Relaxed point defects in Mg2SSe (P-6m2)

Each is one defect in a periodic cell, named by the atoms that it adds and removes. Nearby atoms may have rearranged, and its site needn't be the most stable one. Unless it was free, the lattice is the bulk crystal's, which may come from another functional.

Se in place of one Mg atom (Mg23S12Se13, charge -4), relaxed in r2SCAN+rVV10:
48
Lattice="7.4685 0 -6.2735 -3.7343 6.4679 -6.2735 3.7343 6.4679 6.2735" pbc="T T T"
Se 3.798 4.225 -9.18
Se 1.798 7.71 -8.841
Mg 5.649 9.533 -7.934
Mg 0 6.432 -7.755
Mg 3.781 6.482 -7.83
Mg 5.697 3.385 -7.682
S 5.642 5.543 -6.376
S -1.647 5.362 -6.328
S 1.929 5.315 -6.183
S 7.487 8.756 -6.212
S 3.857 2.138 -6.14
S -0.002 8.682 -6.128
S 3.757 8.408 -5.996
Se 6.449 12.599 -5.355
Mg 5.641 10.1 -4.906
Mg 6.185 2.116 -4.797
Mg 7.422 6.486 -4.797
Mg 1.982 3.252 -4.691
Mg 3.802 6.343 -4.728
Mg 0.005 6.505 -4.745
Mg 1.861 9.69 -4.721
Se 7.325 4.157 -3.667
Se 1.95 1.084 -3.165
Se 0.05 4.38 -3.193
Se -1.883 7.532 -3.181
Se 3.835 4.36 -3.068
Se 5.607 7.543 -3.056
Se 1.87 7.592 -3.055
Se 3.788 10.777 -3.136
Se -0.013 10.846 -2.998
Mg 2.06 3.376 -1.574
Mg -0.036 6.547 -1.552
Mg 7.517 6.767 -1.589
Mg 5.963 3.526 -1.47
Mg 3.723 6.485 -1.456
Mg 1.93 9.749 -1.475
Mg 5.646 9.705 -1.477
S 8.043 4.695 -0.62
S 0.249 2.387 -0.375
S 1.852 5.535 -0.016
S 3.778 8.661 0.033
S 5.318 5.459 0.209
Mg 7.568 6.342 1.417
Mg 1.905 3.235 1.457
Mg 3.671 6.519 1.622
Mg 1.84 9.856 1.594
Se 1.898 7.587 3.128
Mg 3.901 6.534 4.995

Se in place of one Mg atom (Mg23S12Se13, charge -1, atomic moments summing to 0.6 μB), loosely relaxed in r2SCAN+rVV10:
48
Lattice="7.4685 0 -6.2735 -3.7343 6.4679 -6.2735 3.7343 6.4679 6.2735" pbc="T T T"
Se 1.911 7.562 -9.417
Se 3.645 4.208 -9.162
Se 5.675 7.64 -9.229
Mg 3.722 6.503 -7.853
Mg 0.142 6.623 -7.895
Mg 5.538 9.809 -7.767
Mg 5.608 3.252 -7.746
S 3.71 2.16 -6.253
S -0.038 8.606 -6.258
S 3.698 8.638 -6.26
S 1.824 5.416 -6.233
S 5.584 5.427 -6.243
S 7.488 8.688 -6.195
Se -2.589 5.695 -4.936
Mg 5.615 3.185 -4.75
Mg 3.741 6.477 -4.765
Mg 1.83 9.724 -4.766
Mg 1.871 3.25 -4.733
Mg 0.044 6.496 -4.684
Mg 7.432 6.48 -4.724
Mg 5.599 9.793 -4.731
Se 7.417 4.318 -3.16
Se 3.71 10.778 -3.186
Se 0.01 4.33 -3.108
Se 3.719 4.316 -3.133
Se 1.883 7.531 -3.126
Se 9.303 7.515 -3.107
Se 5.557 7.562 -3.119
Mg 1.801 9.589 -1.582
Mg 1.827 3.237 -1.536
Mg 5.573 3.204 -1.544
Mg 3.726 6.437 -1.503
Mg 7.399 6.449 -1.512
Mg 0.011 6.465 -1.469
Mg 5.47 9.689 -1.462
S 1.915 11.902 -0.729
S -0.009 2.278 -0.069
S 9.207 5.369 -0.073
S 1.856 5.426 0.014
S 5.559 5.396 -0.005
S 3.672 8.649 0.019
Mg 1.796 3.197 1.52
Mg 7.52 6.502 1.519
Mg 3.73 6.452 1.567
Mg 1.863 9.613 1.651
Se 5.593 7.602 3.039
Se 3.657 4.281 3.066
Mg 3.569 6.577 4.909

Se in place of one Mg atom (Mg23S12Se13, charge -3, atomic moments summing to 0.6 μB), loosely relaxed in r2SCAN+rVV10:
48
Lattice="7.4685 0 -6.2735 -3.7343 6.4679 -6.2735 3.7343 6.4679 6.2735" pbc="T T T"
Se 3.816 4.182 -9.189
Se 1.776 7.647 -8.941
Mg 3.779 6.443 -7.877
Mg 5.606 9.494 -7.911
Mg 5.707 3.323 -7.734
Mg -0.013 6.437 -7.748
S -1.651 5.338 -6.341
S 5.646 5.501 -6.337
S 3.817 2.105 -6.185
S 1.925 5.34 -6.203
S 3.733 8.51 -6.169
S 0.004 8.703 -6.149
Se 6.471 12.671 -5.302
Mg 5.948 2.497 -4.768
Mg 3.775 6.414 -4.779
Mg -0.004 6.485 -4.754
Mg 7.457 6.477 -4.78
Mg 5.703 9.988 -4.807
Mg 1.958 3.243 -4.714
Mg 1.875 9.711 -4.708
Se 7.355 4.219 -3.399
Se 1.916 1.076 -3.155
Se 0.056 4.362 -3.19
Se -1.866 7.527 -3.179
Se 3.794 4.35 -3.114
Se 1.865 7.575 -3.096
Se 5.59 7.58 -3.142
Se 3.785 10.786 -3.148
Se 0.015 10.817 -3.048
Mg 2.006 3.37 -1.566
Mg 7.359 6.603 -1.602
Mg -0.034 6.526 -1.546
Mg 3.717 6.492 -1.502
Mg 1.933 9.735 -1.49
Mg 5.643 9.71 -1.48
Mg 5.72 3.365 -1.433
S 8.536 4.9 -0.474
S 0.214 2.427 -0.252
S 1.892 5.503 0.01
S 3.791 8.64 0.019
S 0.032 8.71 0.041
S 5.465 5.444 0.054
Mg 1.89 3.248 1.501
Mg 7.619 6.437 1.529
Mg 3.719 6.491 1.591
Mg 1.865 9.794 1.581
Se 1.89 7.546 3.171
Mg 3.884 6.556 4.997

Mg in place of one S atom (Mg25S11Se12, charge +2), loosely relaxed in r2SCAN+rVV10:
48
Lattice="7.4685 0 -6.2735 -3.7343 6.4679 -6.2735 3.7343 6.4679 6.2735" pbc="T T T"
Mg 3.721 6.444 -11.004
Se 1.848 7.509 -9.416
Mg 5.253 3.126 -7.913
Mg 0.009 6.391 -7.781
Mg 3.701 6.464 -7.817
Mg 5.607 9.711 -7.811
S 5.584 5.378 -6.298
S 0.081 8.58 -6.276
S 3.762 8.623 -6.306
S -1.862 5.411 -6.23
S 1.863 5.36 -6.248
Mg 1.924 9.687 -4.757
Mg 5.583 9.69 -4.769
Mg 5.3 3.094 -4.66
Mg 1.797 3.227 -4.732
Mg 0.017 6.39 -4.718
Mg 3.708 6.507 -4.747
Mg 7.452 6.566 -4.713
Se 7.478 4.244 -3.319
Se 3.739 4.356 -3.151
Se -1.881 7.52 -3.161
Se 7.396 10.778 -3.177
Se 1.864 7.536 -3.139
Se 5.588 7.541 -3.138
Se 9.333 7.512 -3.128
Se 3.726 10.742 -3.135
Se 0.064 10.786 -3.091
Se -0.015 4.23 -2.949
Mg 2.2 3.114 -1.627
Mg 7.447 6.391 -1.557
Mg -0.002 6.571 -1.568
Mg 5.678 3.231 -1.543
Mg 3.757 6.499 -1.533
Mg 1.882 9.683 -1.503
Mg 5.539 9.687 -1.518
Mg -0.005 3.783 -0.028
S 1.895 5.352 0.009
S 5.603 5.357 -0.025
S 9.339 5.42 -0.036
S 0.001 8.613 -0.003
S 3.71 8.599 0.031
S 7.386 8.575 0.004
Mg 7.457 6.392 1.513
Mg 3.769 6.46 1.539
Mg 1.859 9.7 1.536
Mg 2.204 3.148 1.637
Se 5.614 7.513 3.153
Mg 3.738 6.45 4.732

Mg in place of one S atom (Mg25S11Se12, charge +4), loosely relaxed in r2SCAN+rVV10:
48
Lattice="7.4685 0 -6.2735 -3.7343 6.4679 -6.2735 3.7343 6.4679 6.2735" pbc="T T T"
Mg 4.014 6.15 -10.895
Mg 5.463 3.634 -7.932
Mg 0.015 6.453 -7.769
Mg 3.72 6.536 -7.846
Mg 5.66 9.64 -7.84
S 3.745 8.649 -6.366
Mg 5.684 1.124 -6.28
S -1.79 5.376 -6.251
S 1.895 5.462 -6.327
S 5.636 5.463 -6.305
S 5.692 11.74 -6.309
S 3.68 2.291 -6.249
Mg 7.469 6.493 -4.781
Mg 3.713 6.569 -4.782
Mg 5.58 9.64 -4.76
Mg 1.951 9.678 -4.782
Mg 1.847 3.316 -4.714
Mg 0.099 6.5 -4.742
Mg 5.44 3.648 -4.632
Se 5.753 1.179 -3.64
Se 7.537 4.311 -3.24
Se -1.827 7.564 -3.211
Se 5.62 7.558 -3.159
Se 0.118 10.706 -3.175
Se 0.042 4.336 -3.065
Se 3.729 4.447 -3.104
Se 1.908 7.565 -3.144
Se 7.38 10.729 -3.142
Se 3.755 10.787 -3.118
Se 1.902 1.137 -3.043
Se 9.5 7.621 -2.646
Mg 5.64 3.292 -1.552
Mg 2.073 3.386 -1.589
Mg 7.307 6.347 -1.628
Mg 0.081 6.54 -1.536
Mg 3.754 6.549 -1.497
Mg 1.947 9.625 -1.498
Mg 5.54 9.715 -1.52
S 3.757 2.172 -0.071
S 5.635 5.41 -0.004
S 0.077 8.617 0.05
S 1.89 5.396 0.066
S 3.767 8.62 0.087
Mg 3.803 6.471 1.546
Mg 2.104 3.33 1.584
Mg 7.288 6.384 1.623
Mg 1.923 9.653 1.568
Mg 4.015 6.121 4.623

Mg in place of one S atom (Mg25S11Se12, charge -2, atomic moments summing to 0.6 μB), relaxed in r2SCAN+rVV10:
48
Lattice="7.4685 0 -6.2735 -3.7343 6.4679 -6.2735 3.7343 6.4679 6.2735" pbc="T T T"
Mg 3.804 6.345 -11.077
Se 1.844 7.537 -9.4
Mg 5.529 3.355 -7.751
Mg 0.024 6.465 -7.805
Mg 3.708 6.528 -7.82
Mg 5.566 9.681 -7.797
Mg 7.409 2.119 -6.28
S 1.891 5.391 -6.286
S 5.52 5.596 -6.261
S 0.095 8.612 -6.27
S 3.706 8.652 -6.273
S 5.521 11.727 -6.263
Mg 1.833 3.212 -4.755
Mg 5.537 3.369 -4.811
Mg 0.001 6.455 -4.774
Mg 3.709 6.52 -4.772
Mg 1.877 9.707 -4.771
Mg 5.579 9.679 -4.766
Mg 7.479 6.489 -4.749
Se 0.01 4.355 -3.183
Se 9.318 7.528 -3.155
Se 3.724 4.326 -3.149
Se 7.453 4.365 -3.096
Se -1.822 7.53 -3.096
Se 1.873 7.548 -3.14
Se 5.578 7.555 -3.138
Se 0.007 10.76 -3.132
Se 3.733 10.752 -3.141
Se 7.458 10.773 -3.14
Mg 5.614 3.224 -1.547
Mg 1.922 3.265 -1.536
Mg -0.009 6.472 -1.507
Mg 3.744 6.472 -1.509
Mg 7.485 6.475 -1.515
Mg 1.902 9.652 -1.51
Mg 5.573 9.691 -1.514
S 5.579 5.376 -0.004
S 1.906 5.477 -0.012
S 0.014 8.642 0.005
S 3.745 8.583 -0.007
S 7.318 8.619 -0.015
S 2.009 11.681 -0.02
Mg 1.917 3.263 1.53
Mg 3.735 6.482 1.54
Mg 7.482 6.476 1.509
Mg 1.906 9.647 1.539
Se 5.641 7.505 3.091
Mg 3.82 6.336 4.805

Mg in place of one S atom (Mg25S11Se12, charge -4), relaxed in r2SCAN+rVV10:
48
Lattice="7.4685 0 -6.2735 -3.7343 6.4679 -6.2735 3.7343 6.4679 6.2735" pbc="T T T"
Mg 3.689 6.518 -11.055
Se 3.732 4.33 -9.414
Se 1.785 7.491 -9.279
Mg 5.575 3.192 -7.772
Mg -0.041 6.469 -7.768
Mg 3.745 6.514 -7.784
Mg 5.58 9.704 -7.795
S 1.923 5.379 -6.264
S 5.55 5.575 -6.236
S 0.206 8.607 -6.234
S 3.76 8.646 -6.248
S 5.477 11.738 -6.238
Mg 1.841 3.232 -4.753
Mg 5.602 3.225 -4.791
Mg 7.443 6.435 -4.783
Mg -0.008 6.486 -4.774
Mg 3.731 6.496 -4.762
Mg 1.893 9.71 -4.76
Mg 5.6 9.696 -4.766
Se 9.231 7.523 -3.273
Se 0.014 4.388 -3.239
Se 3.734 4.304 -3.134
Se 1.884 7.567 -3.138
Se 5.569 7.566 -3.138
Se 3.722 10.753 -3.137
Se 7.442 4.383 -3.02
Se -1.8 7.53 -3.03
Mg 5.633 3.221 -1.517
Mg 1.884 3.264 -1.479
Mg 0.008 6.452 -1.502
Mg 3.744 6.509 -1.516
Mg 7.476 6.487 -1.506
Mg 1.87 9.705 -1.515
Mg 5.58 9.721 -1.511
Mg 0.009 2.188 -0.014
S 5.557 5.377 -0.003
S 1.946 5.597 -0.044
S 7.288 8.602 -0.038
S 0.007 8.699 -0.009
S 3.749 8.656 -0.03
S 1.995 11.744 -0.041
Mg 1.892 3.211 1.479
Mg 3.724 6.524 1.513
Mg 7.482 6.477 1.504
Mg 1.895 9.712 1.51
Se 5.646 7.504 3.018
Se 3.714 4.338 3.127
Mg 3.73 6.493 4.789

Mg in place of one S atom (Mg25S11Se12, charge +3, atomic moments summing to 0.3 μB), relaxed in r2SCAN+rVV10:
48
Lattice="7.4685 0 -6.2735 -3.7343 6.4679 -6.2735 3.7343 6.4679 6.2735" pbc="T T T"
Mg 4.004 6.21 -10.912
Mg 5.515 3.594 -7.915
Mg 0.065 6.478 -7.816
Mg 3.713 6.542 -7.837
Mg 5.648 9.659 -7.827
Mg 5.872 1.232 -6.277
S 3.726 2.235 -6.252
S -1.781 5.368 -6.259
S 1.903 5.44 -6.315
S 5.629 5.473 -6.295
S 3.741 8.66 -6.336
S 5.668 11.808 -6.301
Mg 0.085 6.495 -4.758
Mg 3.723 6.552 -4.774
Mg 1.922 9.69 -4.777
Mg 5.59 9.655 -4.751
Mg 1.855 3.294 -4.727
Mg 7.512 6.518 -4.738
Mg 5.491 3.606 -4.638
Se 5.685 1.139 -3.446
Se 7.528 4.311 -3.205
Se -1.831 7.564 -3.19
Se 0.079 10.718 -3.168
Se 1.897 1.128 -3.076
Se 0.036 4.332 -3.09
Se 3.722 4.41 -3.112
Se 1.901 7.563 -3.141
Se 5.607 7.559 -3.15
Se 7.412 10.746 -3.14
Se 3.75 10.775 -3.13
Se 9.43 7.583 -2.836
Mg 2.012 3.341 -1.579
Mg 5.626 3.26 -1.554
Mg 7.341 6.383 -1.601
Mg 0.068 6.526 -1.523
Mg 3.752 6.52 -1.503
Mg 1.936 9.646 -1.506
Mg 5.557 9.713 -1.529
S 3.742 2.164 -0.058
S 1.879 5.39 0.049
S 5.63 5.406 -0.003
S 0.062 8.629 0.034
S 3.771 8.61 0.056
Mg 3.769 6.474 1.546
Mg 2.034 3.303 1.571
Mg 7.334 6.397 1.594
Mg 1.922 9.644 1.557
Mg 4.004 6.185 4.63

Mg in place of one S atom (Mg25S11Se12, charge -1, atomic moments summing to 0.9 μB), relaxed in r2SCAN+rVV10:
48
Lattice="7.4685 0 -6.2735 -3.7343 6.4679 -6.2735 3.7343 6.4679 6.2735" pbc="T T T"
Mg 3.731 6.34 -11.012
Se 1.833 7.527 -9.386
Mg 5.49 3.294 -7.815
Mg 0.005 6.471 -7.794
Mg 3.721 6.502 -7.803
Mg 5.581 9.674 -7.807
S 1.881 5.387 -6.275
S 5.562 5.484 -6.272
S 0.109 8.622 -6.269
S 3.741 8.63 -6.271
S 5.551 11.773 -6.271
Mg 0.002 6.459 -4.757
Mg 3.723 6.497 -4.766
Mg 7.474 6.469 -4.76
Mg 1.899 9.696 -4.766
Mg 5.582 9.675 -4.766
Mg 1.835 3.228 -4.747
Mg 5.494 3.298 -4.74
Se -0.007 4.336 -3.161
Se 9.304 7.523 -3.169
Se 3.731 4.336 -3.14
Se 7.465 4.338 -3.116
Se -1.847 7.525 -3.118
Se 1.875 7.549 -3.14
Se 5.583 7.547 -3.141
Se 0.02 10.762 -3.141
Se 3.729 10.761 -3.139
Se 7.439 10.762 -3.14
Mg 5.636 3.227 -1.53
Mg 1.977 3.298 -1.536
Mg -0.004 6.471 -1.523
Mg 3.747 6.497 -1.515
Mg 7.471 6.459 -1.525
Mg 1.888 9.676 -1.515
Mg 5.571 9.696 -1.514
Mg -0.002 2.153 -0.005
S 5.597 5.386 -0.004
S 1.922 5.484 -0.012
S 0.006 8.636 -0.006
S 3.744 8.625 -0.009
S 7.372 8.621 -0.007
S 1.929 11.774 -0.009
Mg 1.976 3.294 1.53
Mg 3.748 6.499 1.523
Mg 7.462 6.472 1.518
Mg 1.891 9.671 1.523
Se 5.622 7.528 3.11
Mg 3.737 6.338 4.732

Mg in place of one S atom (Mg25S11Se12, charge -3, atomic moments summing to 0.3 μB), relaxed in r2SCAN+rVV10:
48
Lattice="7.4685 0 -6.2735 -3.7343 6.4679 -6.2735 3.7343 6.4679 6.2735" pbc="T T T"
Mg 3.708 6.406 -11.098
Se 1.822 7.513 -9.367
Mg 0.003 6.484 -7.78
Mg 3.734 6.523 -7.814
Mg 5.569 9.685 -7.821
Mg 5.507 3.261 -7.728
S 1.902 5.39 -6.273
S 5.538 5.602 -6.252
S 0.229 8.601 -6.258
S 3.751 8.639 -6.279
S 5.46 11.706 -6.258
Mg 5.531 3.29 -4.827
Mg -0.001 6.46 -4.765
Mg 3.723 6.515 -4.771
Mg 7.473 6.478 -4.77
Mg 1.91 9.706 -4.771
Mg 5.582 9.68 -4.772
Mg 1.824 3.232 -4.727
Se 0.007 4.363 -3.17
Se 9.27 7.542 -3.188
Se 3.73 4.329 -3.138
Se 7.443 4.366 -3.095
Se -1.826 7.541 -3.102
Se 1.876 7.562 -3.139
Se 5.579 7.564 -3.138
Se 3.726 10.769 -3.138
Se 7.454 10.786 -3.139
Mg 5.643 3.224 -1.545
Mg -0.013 6.483 -1.51
Mg 3.748 6.523 -1.506
Mg 7.464 6.464 -1.514
Mg 1.888 9.686 -1.507
Mg 5.559 9.715 -1.503
Mg 1.952 3.304 -1.444
Mg 0.008 2.176 -0.011
S 5.565 5.383 -0.002
S 1.951 5.617 -0.02
S 3.742 8.65 0.002
S 7.254 8.6 -0.017
S 0.005 8.675 -0.004
S 2.011 11.716 -0.026
Mg 1.951 3.273 1.446
Mg 3.734 6.527 1.541
Mg 7.453 6.483 1.512
Mg 1.902 9.694 1.537
Se 3.735 4.316 3.133
Se 5.626 7.514 3.093
Mg 3.737 6.393 4.822

Mg in place of one Se atom (Mg25S12Se11, charge +2), loosely relaxed in r2SCAN+rVV10:
48
Lattice="7.4685 0 -6.2735 -3.7343 6.4679 -6.2735 3.7343 6.4679 6.2735" pbc="T T T"
Mg 3.413 6.522 -11.187
Se 3.734 4.41 -9.421
Mg 5.604 6.212 -9.372
Mg 5.59 3.203 -7.775
Mg -0.085 6.476 -7.824
Mg 5.602 9.597 -7.819
Mg 3.414 6.558 -7.66
S 5.615 5.487 -6.411
S 3.742 2.177 -6.28
S 1.863 5.349 -6.264
S 3.72 8.639 -6.286
S -1.88 5.465 -6.154
Mg 0.286 6.561 -4.878
Mg 1.897 3.207 -4.758
Mg 5.587 3.286 -4.768
Mg 5.574 9.716 -4.779
Mg 3.813 6.484 -4.725
Mg 7.488 6.462 -4.715
Mg 1.868 9.769 -4.746
Se 7.477 4.264 -3.174
Se 5.558 1.115 -3.145
Se 3.731 4.341 -3.15
Se -0.003 4.393 -3.112
Se 1.907 7.587 -3.134
Se 5.633 7.586 -3.146
Se 9.334 7.575 -3.138
Se -0.018 10.718 -3.115
Se 3.737 10.809 -3.13
Mg 1.9 3.237 -1.496
Mg 5.602 3.303 -1.538
Mg 3.792 6.483 -1.509
Mg 7.477 6.467 -1.539
Mg 5.573 9.684 -1.508
Mg 1.884 9.758 -1.508
Mg 0.348 6.531 -1.356
S 9.277 5.358 -0.058
S 0.001 2.166 0.001
S 3.751 2.168 0
S 5.61 5.413 -0.005
S 0.015 8.64 0.002
S 3.741 8.642 0.009
S 1.945 5.361 0.053
Mg 1.871 3.121 1.542
Mg 3.728 6.462 1.533
Mg 7.417 6.481 1.505
Mg 1.884 9.677 1.501
Se 5.567 7.557 3.141
Mg 3.713 6.444 4.711

Mg in place of one Se atom (Mg25S12Se11, charge +4), loosely relaxed in r2SCAN+rVV10:
48
Lattice="7.4685 0 -6.2735 -3.7343 6.4679 -6.2735 3.7343 6.4679 6.2735" pbc="T T T"
Mg 3.345 6.524 -11.181
Mg -0.049 6.497 -7.799
Mg 5.606 3.104 -7.742
Mg 5.578 9.886 -7.72
Mg 3.378 6.533 -7.643
S 5.619 5.62 -6.764
S 3.743 2.174 -6.266
S 1.876 5.317 -6.274
S 3.734 8.665 -6.326
S 7.484 2.201 -6.219
S -1.872 5.62 -5.779
Mg 0.361 6.531 -4.911
Mg 1.932 3.181 -4.768
Mg 3.782 6.496 -4.752
Mg 5.507 9.696 -4.768
Mg 1.869 9.794 -4.759
Mg 5.588 3.181 -4.718
Mg 7.51 6.527 -4.727
Se 3.774 4.349 -3.196
Se 7.479 4.277 -3.207
Se 5.606 7.548 -3.195
Se 1.855 7.579 -3.167
Se 7.342 10.776 -3.155
Se 1.849 1.076 -3.081
Se 5.602 1.111 -3.106
Se 0.117 4.301 -3.115
Mg -1.867 5.629 -3.136
Se 9.33 7.561 -3.137
Se -0.018 10.741 -3.069
Se 3.686 10.812 -3.079
Mg 1.882 9.646 -1.554
Mg 1.968 3.227 -1.509
Mg 5.598 3.328 -1.518
Mg 3.813 6.477 -1.524
Mg 7.437 6.498 -1.535
Mg 5.541 9.65 -1.504
Mg 0.394 6.521 -1.363
S 3.743 2.197 0.043
S 1.979 5.417 0.03
S 5.608 5.431 -0.001
S 9.238 5.418 -0.032
S 3.739 8.642 -0.007
S 0 8.67 -0.049
Mg 1.892 3.418 1.444
Mg 3.768 6.496 1.534
Mg 7.393 6.478 1.524
Mg 1.87 9.573 1.47
Mg 3.688 6.523 4.725

Mg in place of one Se atom (Mg25S12Se11, charge -2), loosely relaxed in r2SCAN+rVV10:
48
Lattice="7.4685 0 -6.2735 -3.7343 6.4679 -6.2735 3.7343 6.4679 6.2735" pbc="T T T"
Mg 4.404 6.825 -10.898
Se 2.019 7.518 -9.45
Se 3.795 4.432 -9.37
Mg 4.395 6.848 -7.933
Mg 5.52 3.192 -7.819
Mg 0.115 6.457 -7.815
Mg 5.268 9.786 -7.762
S 7.383 2.15 -6.404
S 1.816 5.313 -6.226
S 5.565 5.303 -6.144
S 3.652 8.641 -6.144
S 7.492 8.661 -6.132
Mg 1.845 3.132 -4.759
Mg -0.085 6.113 -4.792
Mg 3.641 6.438 -4.8
Mg 1.791 9.674 -4.778
Mg 5.531 3.166 -4.728
Mg 7.379 6.556 -4.735
Mg 5.658 9.784 -4.735
Se -0.069 10.703 -3.169
Se 0.021 4.069 -3.139
Se 3.651 4.288 -3.146
Se 7.276 4.434 -3.131
Se 1.773 7.503 -3.106
Se 9.284 7.468 -3.126
Se 5.521 7.622 -3.106
Mg -1.044 8.011 -3.146
Se 3.717 10.755 -3.136
Mg 5.547 3.173 -1.555
Mg 1.909 3.092 -1.535
Mg -0.087 6.118 -1.499
Mg 3.697 6.447 -1.526
Mg 7.38 6.481 -1.511
Mg 1.815 9.629 -1.496
Mg 5.609 9.776 -1.533
S 3.792 2.133 -0.141
S 1.853 11.755 -0.133
S 1.82 5.347 0
S 5.548 5.382 -0.005
S 9.259 5.366 -0.048
S 3.715 8.565 0.007
S 7.438 8.591 0.001
Mg 1.518 3.319 1.506
Mg 3.709 6.427 1.526
Mg 7.548 6.415 1.533
Mg 1.801 9.665 1.554
Se 5.638 7.419 3.105
Mg 3.676 6.384 4.795

Mg in place of one Se atom (Mg25S12Se11, charge -4), relaxed in r2SCAN+rVV10:
48
Lattice="7.4685 0 -6.2735 -3.7343 6.4679 -6.2735 3.7343 6.4679 6.2735" pbc="T T T"
Mg 3.777 6.505 -10.969
Mg 3.798 6.5 -7.859
Mg 5.596 3.286 -7.823
Mg -0.025 6.479 -7.81
Mg 5.608 9.611 -7.842
S 1.873 5.416 -6.285
S 5.625 11.849 -6.268
S 5.597 5.304 -6.133
S 3.662 8.686 -6.128
Mg 1.875 3.234 -4.751
Mg 3.75 6.471 -4.754
Mg 5.64 3.205 -4.73
Mg -0.056 6.511 -4.714
Mg 7.458 6.469 -4.733
Mg 1.819 9.681 -4.733
Mg 5.599 9.675 -4.743
Se 5.462 1.073 -3.186
Se 0.046 4.223 -3.184
Mg -1.869 7.54 -3.151
Se 3.712 4.322 -3.148
Se 7.414 4.395 -3.093
Se 1.983 7.546 -3.104
Se 5.59 7.523 -3.108
Se 9.333 7.523 -3.134
Se 7.395 10.664 -3.095
Se 3.746 10.786 -3.14
Mg 5.654 3.221 -1.557
Mg -0.069 6.538 -1.556
Mg 1.863 3.223 -1.543
Mg 3.748 6.446 -1.532
Mg 7.475 6.476 -1.526
Mg 1.829 9.674 -1.546
Mg 5.583 9.686 -1.528
S 3.825 2.228 -0.165
S 1.884 11.765 -0.151
S -0.081 2.197 -0.146
S 1.861 5.388 -0.002
S 5.608 5.422 -0.001
S 3.765 8.614 -0.004
S 7.453 8.617 -0.003
S 0.108 8.664 0.159
Mg 3.722 6.488 1.526
Mg 7.442 6.459 1.523
Mg 1.884 3.154 1.553
Mg 1.883 9.757 1.551
Se 3.792 4.41 3.099
Se 5.574 7.545 3.104
Mg 3.743 6.478 4.748

Mg in place of one Se atom (Mg25S12Se11, charge +3, atomic moments summing to 0.3 μB), loosely relaxed in r2SCAN+rVV10:
48
Lattice="7.4685 0 -6.2735 -3.7343 6.4679 -6.2735 3.7343 6.4679 6.2735" pbc="T T T"
Mg 3.41 6.523 -11.179
Se 3.684 4.354 -9.419
Mg 5.604 5.885 -9.347
Mg 5.604 3.138 -7.758
Mg -0.072 6.482 -7.811
Mg 3.391 6.556 -7.652
Mg 5.593 9.796 -7.745
S 5.61 5.524 -6.539
S 3.744 2.173 -6.276
S 1.865 5.334 -6.266
S 3.735 8.655 -6.31
S -1.869 5.504 -6.036
Mg 0.302 6.549 -4.888
Mg 1.917 3.19 -4.767
Mg 5.59 3.256 -4.76
Mg 5.544 9.705 -4.768
Mg 3.795 6.489 -4.738
Mg 7.483 6.487 -4.724
Mg 1.87 9.773 -4.749
Se 3.748 4.344 -3.171
Se 7.482 4.269 -3.184
Se 5.621 7.569 -3.171
Se 1.84 1.085 -3.11
Se 5.581 1.112 -3.139
Se 0.045 4.34 -3.122
Se 1.878 7.588 -3.144
Se -0.024 10.726 -3.1
Se 3.718 10.81 -3.111
Mg 1.931 3.228 -1.511
Mg 5.597 3.306 -1.533
Mg 3.805 6.485 -1.521
Mg 7.453 6.484 -1.537
Mg 1.882 9.735 -1.512
Mg 5.554 9.665 -1.505
Mg 0.361 6.539 -1.36
S 0.02 2.175 0.03
S 3.738 2.184 0.025
S 1.964 5.398 0.033
S 5.609 5.412 -0.005
S 9.259 5.399 -0.036
S -0.003 8.649 -0.024
S 3.739 8.64 0.001
Mg 1.878 3.325 1.466
Mg 3.754 6.48 1.531
Mg 7.405 6.482 1.517
Mg 1.875 9.621 1.485
Se 1.865 7.56 3.135
Mg 3.721 6.472 4.723

Mg in place of one Se atom (Mg25S12Se11, charge +1, atomic moments summing to 0.3 μB), loosely relaxed in r2SCAN+rVV10:
48
Lattice="7.4685 0 -6.2735 -3.7343 6.4679 -6.2735 3.7343 6.4679 6.2735" pbc="T T T"
Mg 3.508 6.519 -11.261
Se 3.798 4.491 -9.414
Mg 5.606 6.597 -9.395
Mg -0.062 6.476 -7.885
Mg 5.585 3.259 -7.773
Mg 5.604 9.441 -7.816
Mg 3.518 6.56 -7.595
S 3.742 2.183 -6.282
S 1.867 5.36 -6.269
S 5.626 5.407 -6.207
S 3.7 8.631 -6.198
S 7.49 8.65 -6.196
Mg 0.195 6.558 -4.956
Mg 1.88 3.233 -4.758
Mg 5.601 9.731 -4.761
Mg 5.599 3.278 -4.746
Mg 7.484 6.425 -4.658
Mg 3.796 6.482 -4.665
Mg 1.857 9.751 -4.748
Se 5.629 1.097 -3.16
Se -0.041 10.683 -3.153
Se 3.751 10.799 -3.153
Se 7.501 4.224 -3.131
Se 3.708 4.334 -3.126
Se -0.07 4.477 -3.121
Se 1.834 7.566 -3.118
Se 5.629 7.594 -3.095
Se 9.331 7.582 -3.136
Mg 1.87 3.255 -1.513
Mg 5.612 3.286 -1.535
Mg 3.751 6.482 -1.492
Mg 7.492 6.454 -1.525
Mg 1.87 9.741 -1.531
Mg 5.588 9.709 -1.508
Mg 0.247 6.523 -1.281
S -0.005 2.176 -0.074
S 3.776 2.159 -0.085
S 9.302 5.346 -0.063
S 1.851 11.864 -0.072
S 5.61 5.411 -0.005
S 3.74 8.649 0.012
S 1.918 5.349 0.059
Mg 1.87 2.961 1.546
Mg 3.711 6.45 1.52
Mg 7.455 6.48 1.489
Mg 1.889 9.731 1.501
Se 5.571 7.563 3.091
Mg 3.715 6.415 4.657
